Relaxed structures from a DFT study of H2S adsorbed on a free monolayer of MoSe2

They can include metastable forms and reference structures, such as a clean host or a free molecule. Learned potentials proposed many of the starting structures, and made any amorphous part.

A slab (H2Mo16SSe32), relaxed in r2SCAN+rVV10 with the first atom held:
51
Lattice="13.2216 0 0 -6.6108 11.4502 0 0 0 20" pbc="T T F"
Se 1.653 0.954 5
Se 4.958 0.953 5
Se 8.264 0.953 5
Se 11.569 0.954 5
Se 0.001 3.816 4.999
Se 3.305 3.816 5
Se 6.611 3.815 5
Se 9.916 3.815 4.999
Se -1.652 6.678 4.999
Se 1.652 6.678 4.999
Se 4.958 6.678 4.998
Se 8.263 6.678 4.997
Se -3.305 9.543 4.998
Se 0 9.54 5.002
Se 3.306 9.542 4.999
Se 6.611 9.542 4.999
Mo 0 1.908 6.656
Mo 3.305 1.908 6.657
Mo 6.611 1.907 6.657
Mo 9.916 1.908 6.656
Mo -1.652 4.769 6.655
Mo 1.653 4.77 6.656
Mo 4.958 4.77 6.656
Mo 8.264 4.77 6.655
Mo -3.307 7.634 6.653
Mo 0.001 7.63 6.657
Mo 3.306 7.632 6.654
Mo 6.611 7.632 6.654
Mo -4.958 10.495 6.656
Mo -1.655 10.495 6.657
Mo 1.655 10.496 6.657
Mo 4.959 10.495 6.656
Se 1.653 0.954 8.313
Se 4.958 0.954 8.313
Se 8.264 0.954 8.313
Se 11.569 0.954 8.313
Se 0 3.817 8.314
Se 3.305 3.816 8.313
Se 6.611 3.816 8.312
Se 9.916 3.816 8.312
Se -1.657 6.677 8.308
Se 1.656 6.678 8.313
Se 4.958 6.679 8.311
Se 8.264 6.679 8.311
Se -3.306 9.54 8.313
Se 0.001 9.542 8.311
Se 3.307 9.54 8.312
Se 6.611 9.54 8.312
H -0.208 8.133 10.891
S -0.455 7.064 11.666
H 0.353 7.52 12.638

A slab (H2Mo16SSe32), relaxed in r2SCAN+rVV10 with the first atom held:
51
Lattice="13.2216 0 0 -6.6108 11.4502 0 0 0 20" pbc="T T F"
Se 1.653 0.954 5
Se 4.958 0.953 5
Se 8.264 0.954 4.999
Se 11.57 0.954 5
Se 0.001 3.815 4.998
Se 3.305 3.816 5
Se 6.61 3.816 4.999
Se 9.916 3.815 4.998
Se -1.652 6.679 4.998
Se 1.653 6.678 4.999
Se 4.959 6.678 4.998
Se 8.263 6.678 4.997
Se -3.305 9.543 4.998
Se 0 9.541 5
Se 3.306 9.542 4.999
Se 6.611 9.542 4.999
Mo 0 1.909 6.656
Mo 3.306 1.908 6.657
Mo 6.611 1.907 6.656
Mo 9.916 1.908 6.655
Mo -1.652 4.769 6.654
Mo 1.652 4.769 6.656
Mo 4.958 4.77 6.656
Mo 8.264 4.77 6.655
Mo -3.307 7.634 6.653
Mo 0 7.632 6.656
Mo 3.307 7.633 6.654
Mo 6.611 7.633 6.655
Mo -4.957 10.495 6.656
Mo -1.654 10.495 6.657
Mo 1.654 10.496 6.655
Mo 4.959 10.496 6.656
Se 1.653 0.954 8.313
Se 4.958 0.954 8.313
Se 8.264 0.954 8.312
Se 11.569 0.954 8.312
Se -0.001 3.817 8.314
Se 3.306 3.816 8.313
Se 6.611 3.816 8.312
Se 9.917 3.817 8.312
Se -1.657 6.677 8.306
Se 1.656 6.678 8.311
Se 4.959 6.679 8.312
Se 8.264 6.679 8.311
Se -3.306 9.54 8.313
Se 0.001 9.542 8.312
Se 3.306 9.541 8.312
Se 6.611 9.541 8.312
H 0.131 7.798 10.826
S -0.59 7.067 11.691
H 0.207 7.405 12.718

A slab (H2Mo16SSe32), relaxed in r2SCAN+rVV10 with the first atom held:
51
Lattice="13.2216 0 0 -6.6108 11.4502 0 0 0 20" pbc="T T F"
Se 1.653 0.954 5
Se 4.959 0.954 5.001
Se 8.264 0.954 5.001
Se 11.569 0.954 5
Se 0 3.816 5
Se 3.306 3.816 5
Se 6.611 3.816 5
Se 9.916 3.816 5
Se -1.652 6.679 5
Se 1.653 6.679 5
Se 4.959 6.679 4.999
Se 8.263 6.679 5.002
Se -3.304 9.542 5
Se 0.001 9.542 5.001
Se 3.305 9.542 5
Se 6.611 9.541 5.001
Mo 0 1.908 6.657
Mo 3.306 1.908 6.657
Mo 6.611 1.908 6.657
Mo 9.917 1.908 6.657
Mo -1.653 4.771 6.657
Mo 1.653 4.771 6.656
Mo 4.958 4.771 6.656
Mo 8.264 4.768 6.657
Mo -3.304 7.634 6.656
Mo 0.001 7.633 6.656
Mo 3.307 7.632 6.655
Mo 6.609 7.632 6.658
Mo -4.956 10.496 6.656
Mo -1.652 10.496 6.657
Mo 1.653 10.496 6.657
Mo 4.957 10.496 6.656
Se 1.654 0.954 8.313
Se 4.958 0.954 8.313
Se 8.264 0.954 8.314
Se 11.569 0.954 8.313
Se 0.001 3.817 8.313
Se 3.306 3.817 8.313
Se 6.61 3.817 8.314
Se 9.917 3.816 8.313
Se -1.652 6.679 8.313
Se 1.654 6.679 8.313
Se 4.956 6.677 8.314
Se 8.265 6.678 8.31
Se -3.305 9.542 8.314
Se 0.001 9.541 8.313
Se 3.306 9.54 8.314
Se 6.611 9.544 8.31
H 7.375 7.425 11.005
H 6.049 8.796 11.276
S 6.42 7.676 11.916

A slab (H2Mo16SSe32), relaxed in r2SCAN+rVV10 with the first atom held:
51
Lattice="13.2216 0 0 -6.6108 11.4502 0 0 0 20" pbc="T T F"
Se 1.653 0.954 5
Se 4.959 0.954 5.001
Se 8.263 0.954 5.002
Se 11.57 0.954 5.003
Se 0.001 3.816 5.003
Se 3.306 3.817 5.002
Se 6.611 3.817 5.002
Se 9.915 3.817 5.002
Se -1.653 6.679 5.002
Se 1.653 6.679 5.002
Se 4.959 6.679 5.003
Se 8.263 6.679 5.003
Se -3.305 9.541 5.001
Se 0.001 9.541 5.002
Se 3.306 9.541 5.002
Se 6.611 9.541 5.002
Mo 0.003 1.906 6.66
Mo 3.305 1.908 6.657
Mo 6.611 1.908 6.658
Mo 9.915 1.909 6.658
Mo -1.654 4.771 6.657
Mo 1.655 4.771 6.659
Mo 4.958 4.771 6.659
Mo 8.263 4.771 6.659
Mo -3.305 7.633 6.658
Mo 0 7.633 6.658
Mo 3.306 7.633 6.659
Mo 6.611 7.633 6.659
Mo -4.957 10.497 6.657
Mo -1.653 10.496 6.658
Mo 1.653 10.496 6.658
Mo 4.958 10.495 6.658
Se 1.656 0.952 8.315
Se 4.958 0.954 8.315
Se 8.263 0.954 8.315
Se 11.568 0.953 8.313
Se 0 3.818 8.312
Se 3.306 3.815 8.316
Se 6.611 3.816 8.315
Se 9.916 3.817 8.315
Se -1.653 6.679 8.315
Se 1.653 6.679 8.315
Se 4.958 6.679 8.316
Se 8.264 6.679 8.315
Se -3.305 9.542 8.314
Se 0 9.542 8.314
Se 3.305 9.541 8.315
Se 6.612 9.543 8.315
H -0.271 2.576 10.976
H 12.762 0.676 11.239
S 0.123 1.687 11.903
